Relaxed structures from a DFT study of an O vacancy holding one H in amorphous In-Zn oxide (In:Zn = 2:1)

They can include metastable forms and reference structures, such as a clean host or a free molecule. Learned potentials proposed many of the starting structures, and made any amorphous part.

A periodic cell (HIn48O95Zn24, charge -1), relaxed in r2SCAN:
168
Lattice="13.0111 0 0 0 13.0111 0 0 0 13.0111" pbc="T T T"
O 4.987 6.296 0.109
In 12.03 8.103 0.237
O 5.35 9.15 0.168
In 1.812 9.635 0.261
O 7.893 2.693 0.382
Zn 1.585 6.381 0.385
O 8.049 6.799 0.358
O 4.081 3.625 0.472
In 11.882 4.117 0.625
O 11.045 2.033 0.796
In 2.063 12.854 0.838
O 6.574 11.527 0.878
Zn 5.848 2.826 1.03
In 2.05 3.174 0.974
O 12.648 6.12 1.102
O 2.69 7.957 1.152
O 9.821 4.67 1.302
In 6.337 7.586 1.329
O 10.708 11.182 1.278
O 0.081 12.626 1.336
Zn 6.711 0.292 1.364
In 9.438 9.479 1.435
Zn 4.994 10.572 1.44
O 3.046 11.119 1.368
O 0.232 9.342 1.636
O 6.432 4.665 1.676
In 9.291 2.54 1.935
O 2.227 5.151 1.894
In 4.322 5.328 2.013
In 9.652 6.65 1.977
O 2.441 1.46 2.096
O 7.49 9.113 2.099
O 0.185 3.326 2.188
O 8.376 0.627 2.481
In 12.364 1.384 2.478
Zn 9.618 12.226 2.59
O 5.898 1.566 2.674
In 12.409 10.984 2.725
Zn 1.586 8.216 2.776
Zn 0.452 5.267 2.89
O 5.07 7.1 2.905
H 8.004 6.792 3.002
In 3.995 1.874 3.401
O 5.06 10.394 3.384
Zn 3.023 11.175 3.356
O 9.259 10.501 3.519
O 11.306 12.644 3.468
O 10.69 2.289 3.607
Zn 6.679 4.616 3.6
O 8.265 3.416 3.703
In 7.17 10.358 3.739
O 4.641 3.975 3.802
O 1.062 11.692 3.906
O 10.172 6.165 4.007
O 0.824 6.936 3.991
O 2.567 9.348 3.992
O 3.713 12.905 4.2
In 7.395 1.48 4.301
O 12.067 9.344 4.297
In 4.586 8.552 4.373
O 12.351 4.76 4.535
O 12.994 1.424 4.637
In 10.279 4.108 4.559
Zn 8.221 7.237 4.674
In 11.811 7.207 4.79
O 2.581 2.368 4.878
O 6.83 12.15 4.931
In 10.913 0.734 5.146
O 6.897 8.695 5.086
Zn 10.339 9.885 5.122
In 1.754 0.39 5.212
O 6.981 5.751 5.19
In 0.696 3.342 5.281
In 1.058 10.176 5.368
O 8.889 1.022 5.736
In 4.761 11.916 5.718
O 3.974 7.168 5.802
O 6.326 2.538 5.852
In 3.992 3.744 5.885
In 1.912 6.704 5.859
O 9.797 8.012 5.886
O 2.088 4.71 6.164
O 4.666 9.92 6.217
O 10.003 11.372 6.248
O 2.522 11.667 6.248
O 9.53 3.736 6.478
In 7.484 4.256 6.552
O 1.693 8.636 6.611
In 8.144 12.211 6.629
Zn 5.695 6.57 6.662
O 12.707 6.908 6.695
Zn 6.431 9.308 6.887
O 12.632 10.318 6.896
O 12.613 3.394 7.071
O 11.21 0.642 7.194
O 1.34 0.966 7.257
O 5.152 4.811 7.297
O 3.945 2.313 7.431
O 5.604 12.816 7.422
In 9.396 7.17 7.744
Zn 0.034 8.61 7.696
In 3.486 8.755 7.654
In 11.389 11.622 7.843
In 5.871 1.872 7.893
In 9.441 2.052 7.853
In 12.485 5.222 7.863
O 7.649 6.058 7.859
O 7.363 10.627 7.892
O 5.444 8.06 8.048
In 2.066 12.198 8.196
In 12.654 1.694 8.287
O 8.346 0.304 8.442
O 7.522 3.17 8.468
O 2.616 6.84 8.505
O 10.614 5.726 8.551
Zn 3.878 5.333 8.718
Zn 2.724 2.149 8.828
O 2.584 10.272 8.947
O 0.134 12.166 9.112
In 6.322 12.1 9.243
O 10.9 2.255 9.36
O 9.483 8.357 9.45
Zn 8.399 9.952 9.416
O 10.34 11.002 9.517
In 7.146 4.968 9.626
O 12.962 8.697 9.589
O 2.867 0.347 9.751
O 0.95 2.353 9.766
O 0.097 5.594 9.86
O 5.887 1.125 9.961
O 3.341 3.833 9.983
Zn 5.385 7.845 10
O 5.306 5.903 10.059
Zn 9.319 12.556 10.114
In 1.615 7.319 10.309
In 0.452 10.584 10.407
Zn 11.017 9.202 10.456
In 10.875 5.629 10.584
Zn 3.547 10.355 10.642
O 7.755 11.458 10.576
O 6.925 8.744 10.659
In 1.365 4.15 10.756
O 3.57 8.402 10.819
O 5.042 11.497 10.909
Zn 1.102 0.772 10.968
O 8.662 5.632 10.952
In 4.304 0.48 11.323
O 9.111 0.997 11.321
O 6.535 3.88 11.413
In 7.25 1.847 11.478
In 10.975 1.915 11.502
In 8.597 7.723 11.482
O 12.321 0.325 11.6
O 10.811 7.442 11.646
O 11.008 3.987 11.741
In 4.46 4.769 11.679
O 2.435 5.776 11.701
O 1.973 11.048 11.774
O 12.035 10.154 11.92
In 6.831 10.382 12.137
O 0.861 8.002 12.182
O 2.534 1.083 12.306
O 0.64 3.464 12.53
O 8.808 9.568 12.464
Zn 3.99 7.842 12.612
O 5.721 1.146 12.783
Zn 11.789 11.931 12.816
In 7.913 4.753 12.968

A periodic cell (HIn48O95Zn24, charge -1), relaxed in HSE06:
168
Lattice="13.0111 0 0 0 13.0111 0 0 0 13.0111" pbc="T T T"
O 4.986 6.3 0.118
In 12.026 8.091 0.232
O 5.361 9.151 0.163
In 1.782 9.644 0.259
O 7.884 2.705 0.386
Zn 1.585 6.384 0.391
O 8.031 6.798 0.363
O 4.079 3.647 0.464
In 11.897 4.104 0.591
O 11.035 2.047 0.786
O 6.548 11.547 0.833
In 2.069 12.887 0.899
Zn 5.831 2.822 1.036
In 2.065 3.211 0.998
O 12.645 6.105 1.085
O 2.667 7.981 1.145
O 9.824 4.679 1.252
In 6.336 7.608 1.326
O 10.707 11.178 1.304
Zn 6.723 0.3 1.36
In 9.429 9.485 1.438
Zn 4.987 10.585 1.418
O 3.022 11.131 1.366
O 0.086 12.655 1.363
O 0.209 9.36 1.627
O 6.419 4.66 1.69
In 9.293 2.556 1.918
O 2.241 5.163 1.917
In 4.334 5.335 2.015
In 9.669 6.641 1.962
O 2.495 1.504 2.096
O 7.49 9.122 2.105
O 0.18 3.319 2.155
O 8.385 0.642 2.477
In 12.35 1.402 2.469
Zn 9.617 12.227 2.623
O 5.904 1.562 2.698
In 12.407 10.996 2.74
Zn 1.554 8.237 2.771
Zn 0.429 5.255 2.891
O 5.073 7.109 2.892
H 8.05 6.804 3.009
In 4.013 1.868 3.441
O 5.055 10.377 3.358
Zn 3.028 11.168 3.36
O 9.23 10.505 3.533
O 11.309 12.652 3.487
O 10.698 2.305 3.592
Zn 6.683 4.602 3.611
O 8.291 3.422 3.684
O 4.642 3.965 3.824
In 7.152 10.336 3.756
O 1.056 11.687 3.919
O 10.256 6.14 3.954
O 0.793 6.94 3.978
O 2.551 9.348 3.991
O 3.713 12.897 4.221
In 7.432 1.507 4.293
O 12.049 9.348 4.292
In 4.566 8.557 4.353
O 12.382 4.705 4.547
O 0.002 1.436 4.628
In 10.305 4.114 4.556
Zn 8.207 7.243 4.689
In 11.806 7.232 4.794
O 2.595 2.354 4.91
O 6.813 12.097 4.971
In 10.947 0.784 5.132
O 6.874 8.688 5.094
Zn 10.323 9.873 5.118
In 1.752 0.388 5.226
O 7.001 5.736 5.201
In 0.717 3.33 5.323
In 1.073 10.19 5.386
O 8.917 0.967 5.69
In 4.753 11.915 5.742
In 1.902 6.709 5.811
O 3.954 7.168 5.76
O 6.384 2.52 5.869
In 3.984 3.761 5.896
O 9.786 7.953 5.883
O 2.098 4.731 6.142
O 4.635 9.917 6.192
O 9.964 11.267 6.334
O 2.505 11.68 6.259
O 9.526 3.694 6.453
In 7.49 4.258 6.576
Zn 5.672 6.573 6.618
O 1.694 8.62 6.59
In 8.157 12.187 6.618
O 12.703 6.903 6.685
Zn 6.397 9.329 6.885
O 12.639 10.313 6.888
O 12.655 3.41 7.115
O 11.234 0.617 7.164
O 1.338 0.961 7.267
O 5.15 4.831 7.278
O 3.971 2.364 7.458
O 5.53 12.821 7.453
In 3.477 8.744 7.64
Zn 0.054 8.61 7.697
In 9.436 2.035 7.834
In 9.405 7.154 7.758
In 11.396 11.607 7.839
In 5.881 1.861 7.894
In 12.506 5.242 7.877
O 7.685 6.029 7.882
O 7.324 10.642 7.898
O 5.43 8.049 8.022
In 2.073 12.199 8.212
In 12.657 1.687 8.287
O 8.326 0.314 8.397
O 7.519 3.17 8.475
O 2.624 6.857 8.526
O 10.64 5.734 8.563
Zn 3.89 5.341 8.723
Zn 2.734 2.15 8.842
O 2.638 10.277 8.901
O 0.14 12.141 9.107
In 6.296 12.096 9.239
O 10.885 2.185 9.336
O 9.475 8.36 9.44
Zn 8.392 9.959 9.4
O 10.34 11.019 9.515
In 7.16 4.962 9.641
O 12.979 8.71 9.59
O 2.876 0.356 9.749
O 0.942 2.356 9.771
O 0.114 5.602 9.86
O 5.893 1.119 9.967
O 3.331 3.855 9.998
Zn 5.389 7.838 9.981
O 5.326 5.893 10.063
Zn 9.283 12.57 10.088
In 1.629 7.327 10.324
In 0.417 10.588 10.42
Zn 11.002 9.207 10.455
In 10.87 5.635 10.592
Zn 3.533 10.342 10.626
O 7.737 11.457 10.561
O 6.93 8.733 10.663
In 1.364 4.159 10.754
O 3.58 8.393 10.824
O 5.031 11.494 10.893
Zn 1.102 0.797 10.994
O 8.669 5.633 10.964
In 4.311 0.458 11.323
O 9.086 1.022 11.299
O 6.539 3.89 11.424
In 7.231 1.861 11.486
In 10.955 1.904 11.482
In 8.59 7.72 11.491
O 12.309 0.334 11.613
O 10.803 7.44 11.644
O 11.084 3.969 11.69
In 4.454 4.789 11.681
O 2.432 5.786 11.706
O 1.958 10.995 11.745
O 12.017 10.159 11.923
In 6.834 10.379 12.125
O 0.845 8.005 12.183
O 2.549 1.01 12.315
O 0.689 3.468 12.535
O 8.794 9.558 12.474
Zn 3.989 7.849 12.625
O 5.715 1.158 12.778
Zn 11.784 11.932 12.833
In 7.884 4.761 12.986

A periodic cell (HIn48O95Zn24, charge +1), relaxed in r2SCAN:
168
Lattice="13.0111 0 0 0 13.0111 0 0 0 13.0111" pbc="T T T"
O 5.024 6.292 0.087
In 12.05 8.317 0.087
In 1.867 9.646 0.219
Zn 1.718 6.452 0.343
O 5.582 9.078 0.273
O 7.794 2.597 0.44
O 4.112 3.665 0.54
O 8.261 6.815 0.524
In 11.915 3.903 0.558
O 11.076 1.841 0.758
O 6.583 11.565 0.776
In 2.044 12.891 0.83
In 2.081 3.185 0.993
Zn 5.851 2.882 1.091
O 9.793 4.425 1.182
O 12.291 5.95 1.248
O 2.81 8.041 1.159
Zn 6.733 0.416 1.346
In 6.438 7.385 1.308
H 7.22 11.05 1.32
O 3.073 11.163 1.315
O 10.623 11.261 1.326
Zn 4.902 10.504 1.382
O 0.093 12.611 1.377
In 9.162 9.679 1.517
O 0.322 9.428 1.592
O 6.496 4.799 1.681
In 10.177 6.375 1.696
O 10.688 8.337 1.665
O 2.178 5.238 1.822
In 9.307 2.395 1.887
In 4.297 5.34 2.035
O 2.428 1.462 2.116
O 0.223 3.295 2.212
O 8.335 0.547 2.507
In 12.413 1.348 2.497
O 5.888 1.588 2.711
Zn 1.501 8.242 2.749
In 12.337 10.915 2.742
Zn 0.367 5.299 2.823
Zn 9.628 12.219 2.778
O 5.179 7.083 2.893
O 5.259 10.298 3.233
Zn 2.853 11.236 3.304
In 3.984 1.845 3.418
O 10.72 2.343 3.546
O 11.34 12.647 3.541
O 8.244 3.353 3.632
Zn 6.673 4.554 3.614
O 9.306 10.484 3.73
O 4.649 3.988 3.777
O 9.919 6.249 3.815
O 2.536 9.406 3.909
In 7.243 10.371 3.877
O 0.978 11.712 3.937
O 0.827 6.922 3.976
In 4.486 8.571 4.207
O 3.668 12.844 4.157
In 7.39 1.461 4.335
O 12.124 9.309 4.287
In 10.126 4.15 4.471
O 12.178 4.869 4.513
O 0.019 1.5 4.641
In 11.796 7.128 4.793
O 2.609 2.349 4.907
Zn 8.448 7.171 4.854
O 7.122 8.597 4.994
O 6.78 12.166 4.979
In 10.98 0.891 5.121
O 7.086 5.756 5.129
In 1.738 0.392 5.248
In 0.671 3.437 5.204
Zn 10.506 9.834 5.332
In 0.979 10.157 5.372
O 8.954 0.925 5.66
O 3.962 7.187 5.668
In 4.699 11.878 5.694
O 6.362 2.501 5.889
In 4.006 3.704 5.897
In 1.915 6.731 5.894
O 10.012 7.851 5.99
O 4.749 9.844 5.968
O 2.094 4.716 6.081
O 2.456 11.605 6.236
O 9.469 3.741 6.412
Zn 5.681 6.595 6.451
In 7.416 4.295 6.619
O 1.762 8.708 6.639
O 9.78 11.014 6.629
In 8.114 12.182 6.643
O 12.806 6.886 6.724
Zn 6.493 9.217 6.699
O 12.408 10.139 6.82
O 12.607 3.392 7.017
O 11.269 0.548 7.126
O 5.219 4.875 7.174
O 1.46 0.968 7.3
O 5.272 12.819 7.435
In 3.628 8.774 7.528
O 4.073 2.449 7.562
In 9.43 2.097 7.768
Zn 0.091 8.59 7.751
O 7.082 10.635 7.803
In 5.975 1.747 7.949
In 12.507 5.199 7.886
O 7.762 6.066 7.914
In 9.489 7.211 7.912
O 5.554 8.008 7.925
In 11.377 11.577 7.866
In 12.693 1.664 8.209
In 2.229 12.169 8.209
O 8.114 0.503 8.259
O 2.776 6.84 8.448
O 7.526 3.196 8.516
Zn 3.958 5.25 8.667
O 10.672 5.721 8.66
O 3.684 10.598 8.734
Zn 2.745 2.118 8.815
O 0.244 12.029 8.956
Zn 7.964 9.701 9.232
In 5.709 11.769 9.155
O 10.893 2.157 9.254
O 0.56 8.898 9.547
O 9.446 8.532 9.553
O 0.934 2.356 9.734
In 7.2 4.966 9.658
O 10.416 11.473 9.699
O 2.845 0.333 9.818
O 0.166 5.616 9.862
Zn 5.328 7.76 9.869
Zn 8.884 12.67 9.874
O 5.829 0.961 9.993
O 3.37 3.811 10
O 5.334 5.847 10.027
In 1.745 7.311 10.275
O 7.495 11.347 10.305
In 0.087 10.701 10.498
Zn 3.368 10.344 10.644
In 1.406 4.146 10.732
In 10.967 5.563 10.68
O 6.885 8.577 10.657
O 3.625 8.421 10.834
Zn 1.124 0.81 10.961
O 8.67 5.571 11.042
Zn 10.108 10.177 11.029
O 4.907 11.42 11.196
O 8.988 0.964 11.274
In 4.271 0.477 11.391
In 10.915 1.756 11.35
O 12.358 0.222 11.534
In 7.145 1.829 11.474
O 6.526 3.868 11.459
In 8.675 7.658 11.498
O 11.08 3.804 11.658
In 4.483 4.752 11.667
O 2.507 5.785 11.672
O 1.823 11.016 11.687
O 10.732 7.18 11.936
In 6.692 10.317 11.931
O 11.813 10.214 12.026
O 0.889 7.919 12.239
O 2.509 1.149 12.336
O 8.784 9.658 12.355
O 0.718 3.487 12.527
Zn 4.104 7.88 12.611
O 5.661 1.117 12.844
In 7.949 4.697 12.996
Zn 11.73 12.122 12.984

A periodic cell (HIn48O95Zn24, charge +1), relaxed in HSE06:
168
Lattice="13.0111 0 0 0 13.0111 0 0 0 13.0111" pbc="T T T"
In 7.911 4.7 0.016
O 5.061 6.311 0.096
In 12.039 8.331 0.066
In 1.86 9.66 0.241
Zn 1.734 6.466 0.347
O 5.557 9.123 0.253
O 7.782 2.582 0.457
O 4.105 3.695 0.527
O 8.235 6.81 0.522
In 11.921 3.882 0.561
O 11.068 1.879 0.813
O 6.592 11.583 0.76
In 2.049 12.94 0.887
Zn 5.822 2.867 1.1
In 2.093 3.247 1.05
O 9.768 4.432 1.156
O 2.805 8.065 1.155
Zn 6.756 0.437 1.347
O 12.259 5.909 1.25
In 6.447 7.482 1.297
H 7.209 11.051 1.297
O 3.054 11.194 1.327
O 10.638 11.25 1.327
Zn 4.899 10.556 1.375
O 0.099 12.649 1.397
In 9.161 9.669 1.506
O 10.675 8.315 1.622
O 0.304 9.456 1.587
O 6.474 4.753 1.697
In 10.168 6.361 1.695
In 9.299 2.419 1.903
O 2.207 5.275 1.851
In 4.337 5.359 2.025
O 2.511 1.515 2.1
O 0.238 3.292 2.24
O 8.35 0.563 2.525
In 12.38 1.369 2.516
O 5.895 1.577 2.739
Zn 1.472 8.272 2.747
Zn 0.346 5.307 2.818
In 12.337 10.935 2.752
Zn 9.632 12.214 2.77
O 5.2 7.112 2.869
O 5.275 10.286 3.215
Zn 2.838 11.247 3.322
In 4.007 1.835 3.463
O 11.338 12.658 3.544
O 10.712 2.346 3.588
O 8.256 3.357 3.641
Zn 6.668 4.536 3.627
O 9.29 10.493 3.726
O 4.641 3.982 3.789
O 9.928 6.246 3.812
O 2.524 9.413 3.904
In 7.24 10.358 3.881
O 0.784 6.94 3.954
O 0.968 11.716 3.956
In 4.469 8.587 4.18
O 3.669 12.838 4.189
In 7.417 1.472 4.345
O 12.116 9.322 4.3
In 10.125 4.15 4.493
O 12.167 4.865 4.517
O 0.024 1.502 4.651
In 11.779 7.125 4.799
O 2.611 2.33 4.928
Zn 8.448 7.169 4.863
O 7.14 8.608 5.012
O 6.783 12.131 5.011
In 10.99 0.875 5.136
O 7.09 5.75 5.135
In 0.658 3.439 5.188
In 1.732 0.395 5.281
Zn 10.483 9.839 5.319
In 0.973 10.169 5.385
O 3.941 7.192 5.612
O 8.971 0.917 5.667
In 4.701 11.874 5.717
In 1.902 6.74 5.821
O 6.393 2.484 5.902
In 3.977 3.722 5.891
O 2.09 4.736 5.99
O 10.017 7.829 6.007
O 4.725 9.842 5.95
O 2.437 11.611 6.247
O 9.441 3.742 6.415
Zn 5.648 6.595 6.395
In 7.391 4.304 6.636
O 1.767 8.689 6.606
O 9.814 11.035 6.627
In 8.139 12.169 6.639
O 12.817 6.863 6.698
Zn 6.466 9.239 6.7
O 12.444 10.154 6.851
O 12.658 3.434 7.027
O 11.325 0.527 7.121
O 5.209 4.883 7.138
O 1.436 0.941 7.329
In 3.617 8.748 7.514
O 5.222 12.828 7.455
O 4.069 2.497 7.571
Zn 0.1 8.564 7.718
In 9.381 2.106 7.755
O 7.079 10.648 7.804
In 5.951 1.749 7.945
In 12.544 5.223 7.911
O 7.792 6.033 7.944
In 9.494 7.185 7.923
O 5.542 7.992 7.891
In 11.4 11.578 7.889
O 8.089 0.507 8.23
In 12.683 1.712 8.192
In 2.211 12.141 8.223
O 7.498 3.196 8.519
O 2.801 6.829 8.452
Zn 3.978 5.229 8.67
O 10.721 5.749 8.681
O 3.663 10.563 8.712
Zn 2.739 2.091 8.812
O 0.263 11.942 9.024
In 5.714 11.784 9.149
O 10.865 2.179 9.202
Zn 7.972 9.717 9.238
O 9.428 8.515 9.532
O 0.538 8.767 9.533
O 0.921 2.34 9.741
In 7.225 4.952 9.681
O 10.35 11.473 9.658
O 2.859 0.318 9.794
Zn 5.351 7.737 9.842
O 0.202 5.577 9.875
Zn 8.851 12.694 9.863
O 5.823 0.972 9.997
O 3.368 3.813 10.025
O 5.359 5.822 10.026
In 1.78 7.262 10.279
O 7.481 11.356 10.305
In 0.155 10.542 10.486
Zn 3.411 10.299 10.624
In 10.97 5.562 10.694
O 6.888 8.575 10.661
In 1.418 4.11 10.759
O 3.645 8.381 10.823
Zn 1.102 0.761 10.94
Zn 10.118 10.2 11.02
O 8.68 5.568 11.058
O 8.968 1.023 11.232
O 4.918 11.418 11.164
In 10.891 1.784 11.288
In 4.266 0.456 11.381
In 7.119 1.84 11.49
O 6.534 3.876 11.482
In 8.679 7.657 11.49
O 12.31 0.29 11.554
O 11.139 3.801 11.643
In 4.49 4.768 11.673
O 2.517 5.781 11.687
O 1.85 10.929 11.655
O 10.74 7.197 11.903
In 6.701 10.317 11.921
O 11.83 10.221 11.999
O 2.497 1.056 12.308
O 0.881 7.928 12.252
O 8.791 9.656 12.333
O 0.754 3.509 12.571
Zn 4.107 7.879 12.614
O 5.645 1.114 12.839
Zn 11.749 12.136 12.98

A periodic cell (HIn48O95Zn24, charge +1), relaxed in r2SCAN:
168
Lattice="13.0111 0 0 0 13.0111 0 0 0 13.0111" pbc="T T T"
O 5.099 6.276 0.216
In 12.124 8.123 0.177
O 8.074 6.418 0.292
O 5.435 9.126 0.261
In 1.94 9.636 0.271
O 7.91 2.74 0.391
Zn 1.635 6.382 0.353
O 4.14 3.607 0.472
In 11.927 4.073 0.664
O 11.061 2.011 0.793
In 2.054 12.856 0.809
In 2.081 3.133 0.947
Zn 5.879 2.763 1.003
O 12.73 6.076 0.972
O 6.762 11.359 1.062
H 6.801 5.139 1.248
O 2.745 7.921 1.17
O 10.716 11.242 1.227
O 0.084 12.629 1.33
Zn 6.684 0.198 1.421
O 9.944 4.554 1.426
In 6.492 7.645 1.408
In 9.332 9.678 1.425
Zn 4.991 10.613 1.437
O 3.102 11.163 1.393
O 0.324 9.41 1.587
O 10.655 8.094 1.676
O 6.33 4.573 1.875
O 2.231 5.107 1.854
In 9.276 2.494 1.971
In 9.423 6.48 1.963
O 2.466 1.438 2.086
In 4.262 5.404 2.069
O 0.227 3.303 2.265
O 8.327 0.632 2.515
In 12.342 1.351 2.494
Zn 9.624 12.285 2.545
O 5.859 1.554 2.681
In 12.4 10.968 2.698
Zn 0.439 5.335 2.775
Zn 1.558 8.279 2.751
O 5.132 7.122 2.944
O 9.002 10.523 3.289
In 3.965 1.882 3.44
O 5.085 10.372 3.361
Zn 2.972 11.228 3.385
O 11.28 12.614 3.475
O 10.648 2.279 3.632
O 8.185 3.419 3.727
Zn 6.534 4.535 3.822
O 4.57 4.013 3.856
O 0.787 6.946 3.892
In 7.076 10.533 3.853
O 1.023 11.713 3.932
O 9.763 6.261 4.021
O 2.559 9.376 3.994
In 7.348 1.468 4.341
O 12.098 9.325 4.258
O 3.676 12.92 4.266
O 12.123 4.911 4.384
In 4.555 8.568 4.37
In 10.127 4.114 4.547
O 12.932 1.425 4.644
In 11.713 7.154 4.67
O 2.485 2.413 4.852
Zn 8.275 7.33 4.913
O 6.76 12.257 5.044
In 0.556 3.422 5.064
O 6.959 8.771 5.068
In 10.869 0.688 5.174
O 6.962 5.839 5.209
In 1.698 0.428 5.259
In 1.011 10.181 5.371
Zn 10.704 9.837 5.542
In 1.854 6.784 5.748
O 8.865 1.065 5.781
O 6.28 2.559 5.846
O 3.923 7.185 5.794
In 4.672 11.959 5.831
In 3.83 3.797 5.913
O 9.921 8.02 6.007
O 1.914 4.773 6.086
O 4.668 9.928 6.197
O 10.041 11.491 6.169
O 2.454 11.655 6.28
O 9.481 3.781 6.497
In 7.441 4.271 6.553
O 12.726 6.915 6.575
O 1.664 8.68 6.638
Zn 5.647 6.579 6.653
In 8.177 12.245 6.677
O 12.39 10.202 6.812
O 12.557 3.433 6.92
Zn 6.428 9.334 6.898
O 11.193 0.683 7.246
O 1.307 0.933 7.308
O 5.103 4.819 7.281
O 3.881 2.329 7.406
O 5.462 12.833 7.54
In 3.479 8.741 7.641
Zn 12.99 8.556 7.677
In 12.674 5.242 7.784
O 7.663 6.065 7.838
In 9.461 7.091 7.825
In 5.809 1.897 7.89
In 9.426 2.095 7.881
O 7.362 10.662 7.897
In 11.412 11.678 7.897
O 5.449 8.059 8.023
In 12.647 1.823 8.229
In 2.071 12.176 8.241
O 7.482 3.154 8.437
O 8.328 0.324 8.49
O 10.803 5.73 8.508
O 2.657 6.827 8.522
Zn 2.713 2.124 8.832
Zn 3.905 5.315 8.772
O 2.618 10.239 8.983
O 0.151 12.011 9.112
In 6.349 12.136 9.279
O 10.921 2.37 9.379
Zn 8.398 9.944 9.409
O 9.498 8.358 9.47
O 10.298 10.998 9.494
In 7.139 4.955 9.569
O 12.967 8.629 9.566
O 0.955 2.385 9.746
O 2.844 0.339 9.789
O 0.193 5.535 9.854
O 5.856 1.141 9.989
O 3.437 3.788 10.028
Zn 5.409 7.846 9.977
O 5.34 5.903 10.089
Zn 9.333 12.551 10.14
In 1.701 7.307 10.314
Zn 11.054 9.164 10.405
In 0.52 10.475 10.441
In 11.067 5.641 10.528
O 6.954 8.732 10.637
O 7.77 11.453 10.619
O 8.795 5.664 10.692
Zn 3.587 10.351 10.66
In 1.48 4.124 10.79
Zn 1.114 0.779 10.945
O 3.654 8.403 10.882
O 5.068 11.502 10.987
In 4.294 0.496 11.346
O 9.143 1.009 11.327
O 6.704 3.858 11.357
In 7.255 1.794 11.479
In 11.012 1.914 11.497
In 8.611 7.649 11.456
O 12.345 0.327 11.559
O 10.834 7.402 11.649
In 4.59 4.763 11.731
O 2.525 5.764 11.713
O 10.733 4.04 11.837
O 2.011 11.076 11.8
O 12.013 10.126 11.89
O 0.96 8.067 12.133
In 6.771 10.375 12.107
O 2.534 1.144 12.315
O 0.606 3.43 12.515
In 8.623 4.5 12.503
O 8.61 9.396 12.595
Zn 4.089 7.792 12.656
O 5.781 1.041 12.82
Zn 11.829 11.93 12.777
